Relaxed structures from a DFT study of these cases:
- bis(ethylcyclopentadienyl)ruthenium adsorbed on a full inhibitor layer of methanethiol (bound by MeSH → CH3S* + ½ H2; 6.1 per nm²) on bare Cu(111)
- the reaction [CH3S]* + Ru(EtCp)2 → EtCp* + [CH3S]Ru(EtCp)* (Ru(EtCp)2 = bis(ethylcyclopentadienyl)ruthenium) at a full inhibitor layer of methanethiol (bound by MeSH → CH3S* + ½ H2; 6.1 per nm²) on bare Cu(111)
- the reaction Ru(EtCp)2 → C14H17Ru* + H* (by C-H scission; Ru(EtCp)2 = bis(ethylcyclopentadienyl)ruthenium) at a full inhibitor layer of methanethiol (bound by MeSH → CH3S* + ½ H2; 6.1 per nm²) on bare Cu(111)
- bis(ethylcyclopentadienyl)ruthenium adsorbed on a full inhibitor layer of methanethiol (bound by MeSH → CH3S* + ½ H2; 6.1 per nm²), less one molecule per cell, on bare Cu(111)
- the reaction Ru(EtCp)2 → C14H17Ru* + H* (by C-H scission; Ru(EtCp)2 = bis(ethylcyclopentadienyl)ruthenium) at a full inhibitor layer of methanethiol (bound by MeSH → CH3S* + ½ H2; 6.1 per nm²), less one molecule per cell, on bare Cu(111)
- the reaction [CH3S]* + Ru(EtCp)2 → EtCp* + [CH3S]Ru(EtCp) (Ru(EtCp)2 = bis(ethylcyclopentadienyl)ruthenium) at a full inhibitor layer of methanethiol (bound by MeSH → CH3S* + ½ H2; 6.1 per nm²), less one molecule per cell, on bare Cu(111)

They can include metastable forms and reference structures, such as a clean host or a free molecule. Learned potentials proposed many of the starting structures, and made any amorphous part.

A slab (C22Cu108H42RuS8), relaxed in r2SCAN+rVV10 with the first 54 atoms held:
181
Lattice="13.0813 0 0 -6.5407 11.3288 0 0 0 30" pbc="T T F"
Cu 2.907 0 6
Cu 7.267 0 6
Cu 11.628 0 6
Cu 0.727 1.259 6
Cu 5.087 1.259 6
Cu 9.448 1.259 6
Cu -1.454 2.518 6
Cu 2.907 2.518 6
Cu 7.267 2.518 6
Cu 0.727 3.776 6
Cu 5.087 3.776 6
Cu 9.448 3.776 6
Cu -1.454 5.035 6
Cu 2.907 5.035 6
Cu 7.267 5.035 6
Cu -3.634 6.294 6
Cu 0.727 6.294 6
Cu 5.087 6.294 6
Cu -1.454 7.553 6
Cu 2.907 7.553 6
Cu 7.267 7.553 6
Cu -3.634 8.811 6
Cu 0.727 8.811 6
Cu 5.087 8.811 6
Cu -5.814 10.07 6
Cu -1.453 10.07 6
Cu 2.907 10.07 6
Cu 1.454 0 8.056
Cu 5.814 0 8.056
Cu 10.174 0 8.056
Cu -0.727 1.259 8.056
Cu 3.634 1.259 8.056
Cu 7.994 1.259 8.056
Cu 1.454 2.518 8.056
Cu 5.814 2.518 8.056
Cu 10.174 2.518 8.056
Cu -0.727 3.776 8.056
Cu 3.634 3.776 8.056
Cu 7.994 3.776 8.056
Cu -2.907 5.035 8.056
Cu 1.454 5.035 8.056
Cu 5.814 5.035 8.056
Cu -0.727 6.294 8.056
Cu 3.634 6.294 8.056
Cu 7.994 6.294 8.056
Cu -2.907 7.553 8.056
Cu 1.454 7.553 8.056
Cu 5.814 7.553 8.056
Cu -5.087 8.811 8.056
Cu -0.727 8.811 8.056
Cu 3.634 8.811 8.056
Cu -2.907 10.07 8.056
Cu 1.454 10.07 8.056
Cu 5.814 10.07 8.056
Cu 2.176 1.245 10.143
Cu 10.879 1.246 10.089
Cu 6.527 1.254 10.111
Cu 0.011 2.498 10.092
Cu 4.356 2.513 10.088
Cu 8.721 2.501 10.083
Cu 2.167 3.755 10.113
Cu 6.548 3.765 10.12
Cu 10.892 3.773 10.112
Cu -0.009 5.003 10.118
Cu 4.349 5.042 10.097
Cu 8.718 5.029 10.102
Cu -2.175 6.289 10.073
Cu 2.187 6.311 10.106
Cu 6.518 6.282 10.088
Cu -0.027 7.535 10.088
Cu 8.695 7.54 10.117
Cu 4.328 7.554 10.116
Cu -2.185 8.809 10.144
Cu 2.179 8.787 10.084
Cu 4.358 10.041 10.063
Cu -4.364 10.063 10.108
Cu -0.023 10.065 10.081
Cu -6.522 11.318 10.113
Cu 2.187 11.304 10.09
Cu 6.517 8.8 10.161
Cu -2.187 11.308 10.16
Cu 0.724 8.755 12.03
Cu 5.071 11.318 12.046
Cu 11.612 2.479 12.08
Cu 5.124 3.857 12.104
Cu 7.342 5.045 12.149
Cu 2.873 5.053 12.076
Cu -3.591 6.291 12.111
Cu 0.74 6.291 12.071
Cu 4.987 6.349 12.115
Cu -3.64 8.754 12.128
Cu 2.904 10.044 12.087
Cu 0.753 11.292 12.079
Cu 2.902 0.005 12.205
Cu 0.665 1.23 12.221
Cu 5.135 1.232 12.162
Cu 9.445 1.191 12.165
Cu 2.897 2.525 12.152
Cu 7.295 2.503 12.156
Cu 0.7 3.809 12.197
Cu 9.449 3.785 12.153
Cu -1.479 4.975 12.16
Cu 7.232 7.5 12.182
Cu -1.448 7.562 12.19
Cu 5.028 8.822 12.175
Cu 7.217 10.038 12.204
Cu -1.424 10.044 12.261
S 4.364 2.481 13.855
S 6.229 6.047 13.948
S 8.819 2.505 13.966
S -1.84 6.243 14.002
S -4.427 10.09 13.965
S 0.663 2.561 14.07
S 3.64 9.19 14.107
Cu 1.505 9.719 14.112
S -0.55 10.249 14.428
H 3.548 6.417 14.606
H 0.897 6.908 14.587
H 5.355 10.806 14.636
H 11.492 1.921 14.77
H -1.318 3.67 14.927
H 9.143 5.398 14.911
H -3.909 7.185 14.861
H 6.59 8.277 14.876
H 10.283 0.085 15.082
C -0.874 2.685 15.066
H 6.886 3.4 15.14
C -3.33 6.288 15.077
C 4.395 10.541 15.087
H 6.964 1.614 15.241
C 2.812 5.941 15.235
C 1.41 6.2 15.226
H 3.965 0.619 15.313
C 7.538 2.539 15.29
C 6.357 7.299 15.292
H 1.084 0.379 15.437
C 3.961 1.697 15.455
H -2.314 9.017 15.482
C -5.073 10.696 15.578
C -1.265 9.175 15.732
H 2.98 2.055 15.764
H 5.391 7.319 15.799
H -0.746 8.22 15.786
H 7.223 10.027 15.924
H 7.139 6.981 15.98
H -0.596 2.547 16.113
H -2.974 6.315 16.109
H 4.542 10.188 16.108
H 4.728 1.986 16.173
H 8.067 2.614 16.24
C 3.071 4.951 16.226
C 0.806 5.365 16.213
H -4.251 10.699 16.293
H -0.25 5.316 16.434
H 4.044 4.547 16.46
H -1.176 9.709 16.679
C 1.829 4.581 16.838
H 2.135 9.622 16.896
Ru 2.2 6.707 17.201
H 1.36 2.579 17.352
C 2.26 8.849 17.642
H 4.477 8.498 17.677
C 1.615 3.516 17.867
C 3.493 8.252 18.046
H 3.67 2.895 18.202
H 0.162 8.477 18.316
C 1.212 8.241 18.396
H 0.74 3.775 18.47
C 2.818 3.272 18.771
H -0.523 5.774 18.977
C 3.199 7.279 19.05
H 3.129 4.199 19.255
C 1.784 7.265 19.274
H 2.585 2.537 19.542
H 3.922 6.664 19.566
C -0.415 6.219 19.968
H -0.971 7.158 19.973
C 1.056 6.446 20.294
H 1.566 5.484 20.406
H -0.879 5.557 20.699
H 1.137 6.944 21.269

A slab (C8Cu108H24S8), relaxed in r2SCAN+rVV10 with the first 54 atoms held:
148
Lattice="13.0813 0 0 -6.5407 11.3288 0 0 0 25" pbc="T T F"
Cu 2.907 0 6
Cu 7.267 0 6
Cu 11.628 0 6
Cu 0.727 1.259 6
Cu 5.087 1.259 6
Cu 9.448 1.259 6
Cu -1.454 2.518 6
Cu 2.907 2.518 6
Cu 7.267 2.518 6
Cu 0.727 3.776 6
Cu 5.087 3.776 6
Cu 9.448 3.776 6
Cu -1.454 5.035 6
Cu 2.907 5.035 6
Cu 7.267 5.035 6
Cu -3.634 6.294 6
Cu 0.727 6.294 6
Cu 5.087 6.294 6
Cu -1.454 7.553 6
Cu 2.907 7.553 6
Cu 7.267 7.553 6
Cu -3.634 8.811 6
Cu 0.727 8.811 6
Cu 5.087 8.811 6
Cu -5.814 10.07 6
Cu -1.453 10.07 6
Cu 2.907 10.07 6
Cu 1.454 0 8.056
Cu 5.814 0 8.056
Cu 10.174 0 8.056
Cu -0.727 1.259 8.056
Cu 3.634 1.259 8.056
Cu 7.994 1.259 8.056
Cu 1.454 2.518 8.056
Cu 5.814 2.518 8.056
Cu 10.174 2.518 8.056
Cu -0.727 3.776 8.056
Cu 3.634 3.776 8.056
Cu 7.994 3.776 8.056
Cu -2.907 5.035 8.056
Cu 1.454 5.035 8.056
Cu 5.814 5.035 8.056
Cu -0.727 6.294 8.056
Cu 3.634 6.294 8.056
Cu 7.994 6.294 8.056
Cu -2.907 7.553 8.056
Cu 1.454 7.553 8.056
Cu 5.814 7.553 8.056
Cu -5.087 8.811 8.056
Cu -0.727 8.811 8.056
Cu 3.634 8.811 8.056
Cu -2.907 10.07 8.056
Cu 1.454 10.07 8.056
Cu 5.814 10.07 8.056
Cu 4.347 0.003 10.115
Cu 8.704 0.01 10.114
Cu 2.176 1.233 10.101
Cu 6.524 1.235 10.14
Cu 10.893 1.261 10.135
Cu -0.01 2.507 10.095
Cu 4.35 2.514 10.091
Cu 8.701 2.518 10.084
Cu -2.174 3.775 10.128
Cu 2.157 3.764 10.102
Cu 6.533 3.756 10.136
Cu -0.01 5.018 10.117
Cu 4.377 5.013 10.107
Cu 8.708 5.015 10.123
Cu -2.169 6.276 10.082
Cu 2.177 6.284 10.062
Cu 6.547 6.283 10.084
Cu 4.376 7.544 10.101
Cu -0.007 7.558 10.121
Cu 8.704 7.553 10.12
Cu -2.183 8.787 10.097
Cu 2.161 8.807 10.1
Cu 6.534 8.807 10.128
Cu -4.38 10.056 10.09
Cu 0.002 10.063 10.089
Cu 4.345 10.06 10.083
Cu 6.512 11.312 10.102
Cu 0.727 1.211 12.088
Cu 9.405 1.288 12.143
Cu 2.842 2.507 12.094
Cu 9.495 3.805 12.143
Cu 2.907 5.05 12.092
Cu -3.633 6.294 12.082
Cu 0.783 6.289 12.094
Cu 5.096 6.274 12.132
Cu 2.907 7.521 12.083
Cu -3.6 8.785 12.133
Cu -1.451 10.058 12.071
Cu 2.859 10.074 12.083
Cu 11.586 0.011 12.173
Cu 5.037 1.233 12.188
Cu 7.225 2.469 12.175
Cu 11.627 2.515 12.183
Cu 0.747 3.812 12.206
Cu 5.063 3.774 12.189
Cu 7.253 4.994 12.175
Cu -1.449 5.053 12.2
Cu -1.468 7.572 12.168
Cu 7.266 7.565 12.179
Cu 0.72 8.764 12.212
Cu 5.075 8.766 12.152
Cu 7.219 10.079 12.179
Cu -3.644 11.294 12.172
Cu 0.678 11.313 12.212
S 8.698 2.706 13.946
S 4.45 10.001 13.913
S 4.455 2.52 13.98
S -0.035 2.573 13.952
S 6.693 6.282 14.001
S -4.445 10.044 13.961
S -1.384 6.372 14.057
S 0.731 10.033 14.091
H -1.532 10.75 14.63
H 9.551 5.503 14.841
H 4.558 7.151 14.819
H 4.624 5.369 14.92
H -3.477 7.284 14.918
H 10.472 1.441 15.02
H -1.283 9.019 14.985
C -0.84 10.013 15.037
H 1.698 0.828 15.094
C 5.184 6.293 15.066
C -2.911 6.367 15.083
H 8.894 0.621 15.165
C 9.411 1.58 15.216
H 6.284 1.541 15.253
H -1.656 3.729 15.337
C -4.297 11.248 15.345
C 5.623 2.392 15.398
H 6.259 9.431 15.41
C 5.487 10.2 15.414
H 5.943 11.189 15.399
H 3.294 0.155 15.503
H 6.212 3.306 15.454
C -0.622 3.422 15.475
H 0.005 4.293 15.651
H -2.593 6.311 16.125
H 5.532 6.367 16.097
H -0.598 10.263 16.071
H 9.256 2.055 16.185
H -4.714 10.775 16.234
H 5.019 2.265 16.297
H -0.537 2.711 16.297
H 4.83 10.089 16.276

A slab (C22Cu108H42RuS8), relaxed in r2SCAN+rVV10 with the first 54 atoms held:
181
Lattice="13.0813 0 0 -6.5407 11.3288 0 0 0 30" pbc="T T F"
Cu 2.907 0 6
Cu 7.267 0 6
Cu 11.628 0 6
Cu 0.727 1.259 6
Cu 5.087 1.259 6
Cu 9.448 1.259 6
Cu -1.454 2.518 6
Cu 2.907 2.518 6
Cu 7.267 2.518 6
Cu 0.727 3.776 6
Cu 5.087 3.776 6
Cu 9.448 3.776 6
Cu -1.454 5.035 6
Cu 2.907 5.035 6
Cu 7.267 5.035 6
Cu -3.634 6.294 6
Cu 0.727 6.294 6
Cu 5.087 6.294 6
Cu -1.454 7.553 6
Cu 2.907 7.553 6
Cu 7.267 7.553 6
Cu -3.634 8.811 6
Cu 0.727 8.811 6
Cu 5.087 8.811 6
Cu -5.814 10.07 6
Cu -1.453 10.07 6
Cu 2.907 10.07 6
Cu 1.454 0 8.056
Cu 5.814 0 8.056
Cu 10.174 0 8.056
Cu -0.727 1.259 8.056
Cu 3.634 1.259 8.056
Cu 7.994 1.259 8.056
Cu 1.454 2.518 8.056
Cu 5.814 2.518 8.056
Cu 10.174 2.518 8.056
Cu -0.727 3.776 8.056
Cu 3.634 3.776 8.056
Cu 7.994 3.776 8.056
Cu -2.907 5.035 8.056
Cu 1.454 5.035 8.056
Cu 5.814 5.035 8.056
Cu -0.727 6.294 8.056
Cu 3.634 6.294 8.056
Cu 7.994 6.294 8.056
Cu -2.907 7.553 8.056
Cu 1.454 7.553 8.056
Cu 5.814 7.553 8.056
Cu -5.087 8.811 8.056
Cu -0.727 8.811 8.056
Cu 3.634 8.811 8.056
Cu -2.907 10.07 8.056
Cu 1.454 10.07 8.056
Cu 5.814 10.07 8.056
Cu 8.71 0 10.105
Cu 2.17 1.237 10.1
Cu 10.891 1.242 10.098
Cu 6.524 1.262 10.09
Cu 0.005 2.503 10.069
Cu 4.354 2.51 10.081
Cu 8.707 2.52 10.09
Cu -2.17 3.787 10.105
Cu 2.178 3.776 10.132
Cu 6.545 3.773 10.128
Cu 0.008 5.016 10.108
Cu 4.367 5.014 10.117
Cu 8.723 5.024 10.091
Cu -2.189 6.287 10.113
Cu 2.193 6.28 10.09
Cu 6.506 6.291 10.1
Cu -0.035 7.544 10.089
Cu 8.705 7.536 10.128
Cu -2.202 8.793 10.146
Cu 6.51 8.798 10.116
Cu 0.012 10.044 10.09
Cu -4.383 10.06 10.091
Cu 4.337 10.055 10.082
Cu -2.173 11.315 10.097
Cu 6.531 11.315 10.117
Cu 4.331 7.548 10.156
Cu 2.175 8.763 10.155
Cu 2.941 0.005 12.104
Cu 11.602 0.035 12.128
Cu 7.247 0.055 12.097
Cu 0.703 1.214 12.148
Cu 5.077 1.245 12.147
Cu -1.425 2.521 12.07
Cu 2.886 2.493 12.098
Cu 9.521 3.79 12.117
Cu 7.26 5.04 12.119
Cu 0.74 6.28 12.071
Cu 7.147 7.567 12.137
Cu -1.441 10.055 12.126
Cu 2.821 10.071 12.096
Cu 9.454 1.265 12.154
Cu 7.253 2.524 12.172
Cu 0.723 3.775 12.178
Cu 5.126 3.8 12.165
Cu -1.416 5.022 12.181
Cu 2.918 5.006 12.164
Cu -3.598 6.258 12.152
Cu 5.014 6.289 12.193
Cu -1.53 7.556 12.206
Cu -3.669 8.811 12.174
Cu 0.698 8.761 12.203
Cu 5.016 8.808 12.18
Cu 7.194 10.038 12.158
Cu 2.907 7.518 12.513
H 1.331 7.494 13.087
S 4.489 2.526 13.908
S 8.715 2.489 13.93
S 7.989 6.322 13.865
S -4.46 10.072 13.911
S -0.005 10.218 13.922
S 4.408 10.176 13.898
S 0.728 2.442 14.024
C 3.533 6.352 14.035
S -1.081 6.265 14.061
H 1.644 5.136 14.354
H 11.609 1.629 14.654
C 2.642 5.394 14.683
H 5.508 7.097 14.802
C 4.659 6.445 14.947
C -0.805 2.404 15.027
H -1.301 3.37 14.979
H 10.26 4.844 14.99
H 6.643 4.758 15.106
H -2.073 10.798 15.063
H 8.258 0.51 15.237
H 6.224 1.392 15.158
H 6.376 10.736 15.184
C 7.554 5.304 15.324
C -2.262 5.705 15.347
H -1.629 9.081 15.26
C -1.258 10.104 15.258
C 8.816 1.427 15.422
C 5.428 2.082 15.421
C 5.414 10.287 15.427
H 8.365 4.609 15.519
H 7.703 8.505 15.504
C -4.497 9.143 15.497
H 9.859 1.193 15.623
H -2.953 6.508 15.596
H -3.605 8.529 15.579
H 2.268 9.783 15.564
H 0.245 8.015 15.742
H 5.53 9.283 15.831
H 5.835 2.992 15.859
C 3.233 4.865 15.873
C 4.484 5.535 16.039
H 4.733 1.617 16.119
H -0.514 2.183 16.056
Ru 2.901 7.002 16.096
H 4.871 10.908 16.139
H 2.759 2.838 16.212
H -1.677 5.435 16.225
H 7.409 5.977 16.171
H -0.758 10.324 16.202
H 8.386 1.976 16.261
C 2.147 9.041 16.337
H -4.535 9.869 16.309
C 1.068 8.109 16.433
C 2.649 3.794 16.737
H 1.569 3.953 16.809
H 5.167 5.391 16.863
H 0.08 5.556 17.228
C 3.06 8.767 17.398
C 1.302 7.257 17.556
H 3.972 9.299 17.616
H -1.419 7.421 17.986
H 4.322 3.437 18.075
C 3.265 3.707 18.126
C 0.373 6.203 18.061
C 2.542 7.666 18.144
H 3.193 4.665 18.647
H 2.761 2.951 18.73
C -0.877 6.803 18.706
H 0.896 5.565 18.778
H 2.999 7.219 19.015
H -1.554 6.023 19.061
H -0.612 7.438 19.553

A slab (C22Cu108H42RuS8), relaxed in r2SCAN+rVV10 with the first 54 atoms held:
181
Lattice="13.0813 0 0 -6.5407 11.3288 0 0 0 30" pbc="T T F"
Cu 2.907 0 6
Cu 7.267 0 6
Cu 11.628 0 6
Cu 0.727 1.259 6
Cu 5.087 1.259 6
Cu 9.448 1.259 6
Cu -1.454 2.518 6
Cu 2.907 2.518 6
Cu 7.267 2.518 6
Cu 0.727 3.776 6
Cu 5.087 3.776 6
Cu 9.448 3.776 6
Cu -1.454 5.035 6
Cu 2.907 5.035 6
Cu 7.267 5.035 6
Cu -3.634 6.294 6
Cu 0.727 6.294 6
Cu 5.087 6.294 6
Cu -1.454 7.553 6
Cu 2.907 7.553 6
Cu 7.267 7.553 6
Cu -3.634 8.811 6
Cu 0.727 8.811 6
Cu 5.087 8.811 6
Cu -5.814 10.07 6
Cu -1.453 10.07 6
Cu 2.907 10.07 6
Cu 1.454 0 8.056
Cu 5.814 0 8.056
Cu 10.174 0 8.056
Cu -0.727 1.259 8.056
Cu 3.634 1.259 8.056
Cu 7.994 1.259 8.056
Cu 1.454 2.518 8.056
Cu 5.814 2.518 8.056
Cu 10.174 2.518 8.056
Cu -0.727 3.776 8.056
Cu 3.634 3.776 8.056
Cu 7.994 3.776 8.056
Cu -2.907 5.035 8.056
Cu 1.454 5.035 8.056
Cu 5.814 5.035 8.056
Cu -0.727 6.294 8.056
Cu 3.634 6.294 8.056
Cu 7.994 6.294 8.056
Cu -2.907 7.553 8.056
Cu 1.454 7.553 8.056
Cu 5.814 7.553 8.056
Cu -5.087 8.811 8.056
Cu -0.727 8.811 8.056
Cu 3.634 8.811 8.056
Cu -2.907 10.07 8.056
Cu 1.454 10.07 8.056
Cu 5.814 10.07 8.056
Cu 0 0.002 10.114
Cu 6.528 1.233 10.099
Cu 10.902 1.233 10.107
Cu 2.183 1.265 10.125
Cu -0.012 2.528 10.072
Cu 4.359 2.493 10.072
Cu 8.722 2.504 10.079
Cu 2.199 3.786 10.119
Cu 6.55 3.775 10.11
Cu 10.897 3.768 10.131
Cu 0.012 5.031 10.097
Cu 4.359 5.026 10.092
Cu 8.723 5.009 10.122
Cu -2.207 6.282 10.095
Cu 2.176 6.291 10.124
Cu 6.517 6.287 10.107
Cu -0.036 7.534 10.093
Cu 8.704 7.53 10.12
Cu -2.203 8.802 10.125
Cu 2.189 8.772 10.123
Cu 6.517 8.796 10.113
Cu -0.009 10.04 10.103
Cu -4.385 10.073 10.077
Cu 4.349 10.064 10.092
Cu -2.188 11.321 10.096
Cu 2.167 11.309 10.111
Cu 4.332 7.55 10.161
Cu 2.901 0.03 12.133
Cu 7.273 0.006 12.148
Cu 9.445 1.206 12.127
Cu 0.731 1.299 12.13
Cu 7.247 2.504 12.084
Cu 11.612 2.49 12.136
Cu 0.806 3.812 12.118
Cu 5.096 3.761 12.086
Cu -1.427 5.015 12.116
Cu 7.159 7.571 12.138
Cu -3.714 8.806 12.122
Cu 0.736 8.761 12.124
Cu 2.861 10.022 12.111
Cu -1.518 10.055 12.14
Cu 7.213 10.059 12.134
Cu 11.657 0.018 12.157
Cu 5.101 1.252 12.163
Cu 2.934 2.577 12.161
Cu 9.471 3.753 12.186
Cu 7.225 5.003 12.168
Cu 2.955 5.061 12.185
Cu 9.466 6.25 12.167
Cu 0.72 6.283 12.157
Cu 5.039 6.273 12.177
Cu -1.557 7.573 12.156
Cu 5.028 8.788 12.183
Cu 2.915 7.494 12.604
H 1.32 7.569 13.111
S -0.016 2.651 13.907
S 7.982 6.291 13.895
S -4.292 10.101 13.918
S 4.493 10.14 13.931
S -0.153 10.281 13.899
S 4.116 2.077 14.03
S 8.875 2.39 13.95
S -1.025 6.274 13.973
C 3.485 6.275 14.121
H 1.677 4.967 14.509
H 5.366 4.114 14.553
H 10.259 4.798 14.728
H 6.344 2.643 14.766
C 2.632 5.348 14.85
H 5.41 7.186 14.827
C 5.362 3.087 14.916
C 4.579 6.529 15.037
H -2.382 9.025 14.969
H 0.395 0.571 15.08
C 0.681 1.604 15.245
H 1.767 1.691 15.218
H 10.924 1.94 15.16
C -1.969 5.283 15.193
H 6.532 9.668 15.165
C -3.417 9.199 15.262
H 5.109 0.337 15.401
C 9.865 1.856 15.404
H 8.15 4.376 15.358
H -3.928 8.246 15.408
C 5.489 9.826 15.441
H 2.145 9.885 15.41
C 7.815 5.405 15.491
H 0.105 8.137 15.544
C -0.469 11.161 15.471
H 6.872 0.555 15.63
H 9.61 0.821 15.63
H -1.288 4.522 15.575
H 6.769 5.42 15.778
H 5.066 8.948 15.925
H 5.105 3.078 15.976
H -2.29 5.948 15.996
C 3.211 5 16.11
Ru 2.759 7.118 16.104
H 5.391 10.695 16.091
H 0.287 1.973 16.193
H 9.611 2.506 16.243
C 4.416 5.759 16.232
H 8.422 5.921 16.235
C 1.982 9.168 16.2
H -3.469 9.813 16.162
C 0.897 8.242 16.271
H -0.466 10.419 16.268
H 2.927 2.983 16.666
H 1.582 4.028 17.048
C 2.676 3.977 17.058
H -0.157 5.738 17.109
H 5.086 5.744 17.08
C 2.823 8.948 17.328
C 1.061 7.441 17.442
H 3.715 9.497 17.582
H -1.668 7.644 17.736
C 0.103 6.406 17.934
C 2.26 7.88 18.088
H 4.28 3.95 18.521
C 3.199 4.102 18.482
C -1.172 7.036 18.498
H 0.587 5.792 18.698
H -1.876 6.272 18.835
H 2.988 5.091 18.891
H 2.661 7.476 19.006
H 2.739 3.355 19.133
H -0.946 7.689 19.344

A slab (C8Cu108H24S8), relaxed in r2SCAN+rVV10 with the first 54 atoms held:
148
Lattice="13.0813 0 0 -6.5407 11.3288 0 0 0 25" pbc="T T F"
Cu 2.907 0 6
Cu 7.267 0 6
Cu 11.628 0 6
Cu 0.727 1.259 6
Cu 5.087 1.259 6
Cu 9.448 1.259 6
Cu -1.454 2.518 6
Cu 2.907 2.518 6
Cu 7.267 2.518 6
Cu 0.727 3.776 6
Cu 5.087 3.776 6
Cu 9.448 3.776 6
Cu -1.454 5.035 6
Cu 2.907 5.035 6
Cu 7.267 5.035 6
Cu -3.634 6.294 6
Cu 0.727 6.294 6
Cu 5.087 6.294 6
Cu -1.454 7.553 6
Cu 2.907 7.553 6
Cu 7.267 7.553 6
Cu -3.634 8.811 6
Cu 0.727 8.811 6
Cu 5.087 8.811 6
Cu -5.814 10.07 6
Cu -1.453 10.07 6
Cu 2.907 10.07 6
Cu 1.454 0 8.056
Cu 5.814 0 8.056
Cu 10.174 0 8.056
Cu -0.727 1.259 8.056
Cu 3.634 1.259 8.056
Cu 7.994 1.259 8.056
Cu 1.454 2.518 8.056
Cu 5.814 2.518 8.056
Cu 10.174 2.518 8.056
Cu -0.727 3.776 8.056
Cu 3.634 3.776 8.056
Cu 7.994 3.776 8.056
Cu -2.907 5.035 8.056
Cu 1.454 5.035 8.056
Cu 5.814 5.035 8.056
Cu -0.727 6.294 8.056
Cu 3.634 6.294 8.056
Cu 7.994 6.294 8.056
Cu -2.907 7.553 8.056
Cu 1.454 7.553 8.056
Cu 5.814 7.553 8.056
Cu -5.087 8.811 8.056
Cu -0.727 8.811 8.056
Cu 3.634 8.811 8.056
Cu -2.907 10.07 8.056
Cu 1.454 10.07 8.056
Cu 5.814 10.07 8.056
Cu 4.352 0.004 10.109
Cu 13.069 0 10.128
Cu 6.524 1.228 10.122
Cu 10.886 1.236 10.128
Cu 2.174 1.257 10.133
Cu -0.017 2.524 10.091
Cu 4.352 2.496 10.089
Cu 8.717 2.503 10.092
Cu 2.187 3.749 10.117
Cu 6.554 3.768 10.116
Cu 10.902 3.772 10.141
Cu 0.009 5.016 10.102
Cu 4.365 5.018 10.067
Cu 8.727 5.013 10.11
Cu -2.187 6.286 10.088
Cu 2.155 6.281 10.085
Cu 6.55 6.285 10.082
Cu -0.009 7.536 10.135
Cu 4.359 7.545 10.072
Cu 8.711 7.543 10.121
Cu -2.197 8.807 10.131
Cu 2.178 8.811 10.113
Cu 6.532 8.799 10.106
Cu -0.016 10.04 10.086
Cu -4.379 10.078 10.074
Cu 4.343 10.074 10.085
Cu 2.174 11.311 10.144
Cu 2.896 0.015 12.134
Cu 0.706 1.265 12.144
Cu 7.212 2.498 12.118
Cu 5.078 3.801 12.091
Cu -1.421 5.021 12.136
Cu 2.949 5.048 12.101
Cu -3.602 6.277 12.122
Cu 5.052 6.282 12.097
Cu 2.922 7.499 12.098
Cu -3.696 8.829 12.14
Cu 5.026 8.782 12.094
Cu 7.197 10.038 12.132
Cu -1.5 10.113 12.141
Cu 9.394 1.229 12.181
Cu 5.094 1.292 12.205
Cu 2.929 2.548 12.224
Cu 11.586 2.471 12.155
Cu 0.818 3.791 12.158
Cu 9.475 3.786 12.173
Cu 7.227 5.009 12.162
Cu 0.81 6.253 12.182
Cu -1.533 7.604 12.156
Cu 7.155 7.579 12.164
Cu 0.788 8.76 12.161
Cu 2.897 10.009 12.21
Cu 0.692 11.278 12.152
Cu 5.088 11.288 12.191
S -0.04 2.583 13.907
S 8.786 2.563 13.941
S 7.941 6.335 13.87
S -0.81 6.359 13.888
S -0.125 9.884 13.933
S -4.412 10.162 13.918
S 4.039 1.926 14.118
S 4.117 10.472 14.075
H 4.43 4.27 14.689
H 4.387 8.144 14.763
H 5.897 3.277 14.905
H 5.934 9.037 14.85
H 6.627 0.71 15.035
C 4.817 3.311 15.038
H -2.742 5.445 15.025
C 4.86 9.088 15.038
H -2.461 9.311 15.068
H 1.59 11.066 15.137
H 10.809 2.239 15.22
H -3.858 8.203 15.218
C -3.535 9.245 15.245
C 0.504 11.048 15.204
H -0.078 0.581 15.254
H 1.526 1.378 15.291
C 0.448 1.532 15.33
C -1.683 5.529 15.27
H -1.242 4.541 15.398
C 9.753 2.293 15.478
C 7.271 5.724 15.463
H 6.189 5.839 15.457
H 7.539 4.672 15.567
H 9.429 1.359 15.934
H 9.562 3.133 16.147
H 4.568 3.177 16.092
H 4.672 9.302 16.091
H 0.163 2.062 16.239
H -1.537 6.137 16.163
H -3.801 9.713 16.192
H 0.188 10.658 16.171
H 7.711 6.314 16.268
